Relaxed crystal structures

RhBi3 (Pnma), relaxed in r2SCAN+D4:
{"group": "Pnma", "cell": {"a": 8.822, "b": 4.359, "c": 11.283}, "sites": [["Rh", "4c", 0.1047, 0.25, 0.0167], ["Bi", "4c", 0.3132, 0.25, 0.3798], ["Bi", "4c", 0.3981, 0.25, 0.6741], ["Bi", "4c", 0.4087, 0.25, 0.0821]]}

TiNb (Pnma), relaxed in r2SCAN+D4:
{"group": "Pnma", "cell": {"a": 6.664, "b": 4.58, "c": 9.162}, "sites": [["Ti", "4c", 0.1382, 0.25, -0.001], ["Ti", "4c", 0.376, 0.25, 0.2577], ["Nb", "4c", 0.6119, 0.25, -0.0078], ["Nb", "4c", 0.3726, 0.25, 0.7354]]}
